Relaxed structures: P63/mmc RhTe(10-10) on P4/mcc NbTe4(100)

6 cells of RhTe(10-10) on 3 of NbTe4(100), with [1-21-3] along [001]; the film is strained by +0.0% and −1.0% in the plane and +0.7% along its normal. The learned potential PET-MAD placed the film on the substrate, for up to three pairs of terminations. DFT then relaxed up to 6 Å on each side of the interface, with the rest of the substrate held and the rest of the film rigid, and the same atoms of each slab alone.

The interface (12 Nb, 48 Rh and 96 Te atoms), relaxed in r2SCAN+rVV10:
156
Lattice="0 6.8945 0 -19.6489 0 0 0 0 40.32" pbc="T T F"
Te -19.015 3.455 7.236
Te -12.465 3.455 7.236
Te -5.915 3.455 7.236
Te -13.739 6.892 7.236
Te -7.19 6.892 7.236
Te -0.64 6.892 7.236
Te -17.587 -0.001 8.319
Te -11.037 -0.001 8.319
Te -4.488 -0.001 8.319
Te -15.165 3.453 8.318
Te -8.615 3.453 8.318
Te -2.065 3.453 8.318
Nb -13.1 1.731 9.447
Nb -6.55 1.731 9.447
Nb -0.001 1.731 9.447
Nb -13.101 5.178 9.449
Nb -6.551 5.178 9.449
Nb -0.001 5.178 9.449
Te -15.247 0.003 10.315
Te -8.698 0.003 10.315
Te -2.148 0.003 10.315
Te -17.501 3.452 10.311
Te -10.951 3.452 10.311
Te -4.401 3.452 10.311
Te -18.619 0.003 11.555
Te -12.069 0.003 11.555
Te -5.519 0.003 11.555
Te -14.132 3.447 11.555
Te -7.583 3.447 11.555
Te -1.033 3.447 11.555
Te -5.522 3.37 13.617
Te -14.115 0.031 13.683
Te -0.883 0.044 13.741
Te -18.709 3.499 13.733
Te -12.225 3.473 13.743
Te -7.473 6.814 13.674
Te -4.287 6.826 14.859
Te -17.465 0.041 15.02
Te -10.997 0.028 14.971
Te -8.644 3.374 14.961
Te -15.342 3.487 14.991
Te -2.123 3.474 14.95
Nb -6.444 1.603 15.759
Nb -6.438 5.104 15.758
Nb -19.621 1.764 15.884
Nb -13.194 1.77 15.863
Nb -19.635 5.233 15.902
Nb -13.185 5.197 15.854
Te -2.083 0.053 16.849
Te -4.401 3.362 16.823
Te -15.254 0.028 16.921
Te -17.551 3.504 16.912
Te -11.16 3.472 16.948
Te -8.442 6.806 16.942
Te -11.96 0.034 17.738
Te -7.524 3.336 17.706
Te -0.995 3.506 17.932
Te -5.835 6.765 18.035
Te -18.971 0.097 18.157
Te -13.712 3.471 18.198
Te -3.152 0.036 20.392
Te -16.337 2.247 20.398
Te -9.697 4.673 20.398
Te -6.424 2.443 20.459
Te -19.494 4.538 20.496
Te -13.062 6.876 20.484
Rh -5.573 0.024 21.61
Rh -0.753 0.037 21.572
Rh -13.849 2.323 21.578
Rh -3.993 2.307 21.625
Rh -8.883 2.382 21.627
Rh -17.058 4.532 21.636
Rh -12.136 4.625 21.605
Rh -2.309 4.642 21.645
Rh -15.475 0.023 21.666
Rh -10.56 0.032 21.651
Rh -18.718 2.292 21.695
Rh -7.283 4.659 21.653
Te -8.084 0.072 22.613
Te -11.351 2.342 22.608
Te -1.552 2.319 22.623
Te -14.621 4.601 22.631
Te -4.781 4.638 22.615
Te -17.918 6.855 22.63
Te -14.617 1.199 23.831
Te -4.809 1.164 23.832
Te -11.354 5.763 23.843
Te -1.511 5.809 23.83
Te -17.884 3.465 23.867
Te -8.082 3.495 23.852
Rh -17.064 1.165 24.959
Rh -12.182 1.188 24.958
Rh -7.243 1.184 24.97
Rh -2.363 1.204 24.972
Rh -15.444 3.488 24.98
Rh -10.513 3.462 24.97
Rh -5.633 3.491 24.965
Rh -0.693 3.477 24.956
Rh -18.727 5.779 24.986
Rh -13.789 5.773 24.973
Rh -8.916 5.801 24.962
Rh -3.958 5.764 24.964
Te -19.536 1.183 26.125
Te -9.712 1.183 26.125
Te -12.986 3.481 26.125
Te -3.162 3.481 26.125
Te -16.261 5.779 26.125
Te -6.437 5.779 26.125
Te -12.986 0.032 27.277
Te -3.161 0.032 27.277
Te -16.26 2.33 27.277
Te -6.436 2.33 27.277
Te -19.535 4.628 27.277
Te -9.711 4.628 27.277
Rh -15.441 0.033 28.464
Rh -10.529 0.029 28.464
Rh -5.617 0.033 28.464
Rh -0.705 0.029 28.464
Rh -18.716 2.331 28.464
Rh -13.804 2.327 28.464
Rh -8.891 2.331 28.464
Rh -3.98 2.327 28.464
Rh -17.079 4.625 28.464
Rh -12.166 4.63 28.464
Rh -7.255 4.625 28.464
Rh -2.342 4.63 28.464
Te -17.897 0.033 29.562
Te -8.072 0.033 29.562
Te -11.347 2.331 29.562
Te -1.523 2.331 29.562
Te -14.622 4.629 29.562
Te -4.798 4.629 29.562
Te -14.622 1.181 30.822
Te -4.798 1.181 30.822
Te -17.897 3.479 30.822
Te -8.073 3.479 30.822
Te -11.348 5.778 30.822
Te -1.523 5.778 30.822
Rh -17.102 1.139 31.798
Rh -7.277 1.139 31.798
Rh -12.142 1.218 31.796
Rh -2.317 1.218 31.796
Rh -10.552 3.438 31.798
Rh -0.728 3.438 31.798
Rh -15.416 3.516 31.796
Rh -5.592 3.516 31.796
Rh -13.827 5.736 31.798
Rh -4.002 5.736 31.798
Rh -18.691 5.814 31.796
Rh -8.867 5.814 31.796
Te -19.535 1.18 33.049
Te -9.71 1.18 33.049
Te -12.985 3.478 33.049
Te -3.161 3.478 33.049
Te -16.26 5.777 33.049
Te -6.435 5.777 33.049

The strained slab of P63/mmc RhTe(10-10) alone (48 Rh and 48 Te atoms), relaxed in r2SCAN+rVV10:
96
Lattice="0 6.8945 0 -19.6489 0 0 0 0 25.92" pbc="T T F"
Te -12.987 0.023 6.653
Te -3.163 0.023 6.653
Te -16.262 2.321 6.653
Te -6.438 2.321 6.653
Te -19.537 4.62 6.653
Te -9.712 4.62 6.653
Rh -15.433 0.055 7.893
Rh -5.609 0.055 7.893
Rh -13.816 2.288 7.893
Rh -3.992 2.288 7.893
Rh -18.708 2.353 7.893
Rh -8.884 2.354 7.893
Rh -17.091 4.586 7.893
Rh -7.267 4.586 7.893
Rh -12.158 4.652 7.893
Rh -2.334 4.652 7.893
Rh -10.541 6.884 7.893
Rh -0.717 6.884 7.893
Te -17.9 0.023 8.863
Te -8.075 0.023 8.863
Te -11.35 2.321 8.863
Te -1.526 2.321 8.863
Te -14.625 4.619 8.863
Te -4.8 4.619 8.863
Te -14.625 1.173 10.106
Te -4.801 1.173 10.105
Te -17.9 3.471 10.106
Te -8.075 3.471 10.105
Te -11.35 5.769 10.106
Te -1.526 5.769 10.106
Rh -17.07 1.164 11.228
Rh -12.181 1.18 11.229
Rh -7.245 1.164 11.227
Rh -2.357 1.18 11.229
Rh -15.456 3.478 11.229
Rh -10.52 3.462 11.227
Rh -5.631 3.478 11.229
Rh -0.695 3.462 11.228
Rh -18.731 5.776 11.229
Rh -13.795 5.76 11.228
Rh -8.906 5.776 11.229
Rh -3.97 5.76 11.228
Te -19.538 1.172 12.382
Te -9.713 1.172 12.382
Te -12.988 3.471 12.382
Te -3.164 3.471 12.382
Te -16.263 5.769 12.382
Te -6.439 5.769 12.382
Te -12.987 0.022 13.535
Te -3.163 0.022 13.535
Te -16.262 2.32 13.535
Te -6.438 2.32 13.535
Te -19.537 4.618 13.535
Te -9.712 4.618 13.535
Rh -15.443 0.023 14.721
Rh -10.531 0.018 14.721
Rh -5.618 0.023 14.721
Rh -0.707 0.018 14.721
Rh -18.717 2.321 14.721
Rh -13.806 2.316 14.721
Rh -8.893 2.321 14.721
Rh -3.981 2.316 14.721
Rh -17.081 4.615 14.721
Rh -12.168 4.619 14.721
Rh -7.256 4.615 14.721
Rh -2.343 4.619 14.721
Te -17.898 0.023 15.82
Te -8.074 0.023 15.82
Te -11.349 2.321 15.82
Te -1.524 2.321 15.82
Te -14.624 4.619 15.82
Te -4.799 4.619 15.82
Te -14.624 1.171 17.079
Te -4.8 1.171 17.079
Te -17.899 3.469 17.079
Te -8.075 3.469 17.079
Te -11.349 5.767 17.079
Te -1.525 5.767 17.079
Rh -17.103 1.129 18.055
Rh -7.279 1.129 18.055
Rh -12.143 1.208 18.053
Rh -2.319 1.208 18.053
Rh -10.554 3.427 18.055
Rh -0.729 3.427 18.055
Rh -15.418 3.506 18.053
Rh -5.593 3.506 18.053
Rh -13.829 5.725 18.055
Rh -4.004 5.725 18.055
Rh -18.693 5.804 18.053
Rh -8.868 5.804 18.053
Te -19.536 1.17 19.306
Te -9.712 1.17 19.306
Te -12.987 3.468 19.306
Te -3.162 3.468 19.306
Te -16.262 5.766 19.306
Te -6.437 5.766 19.306
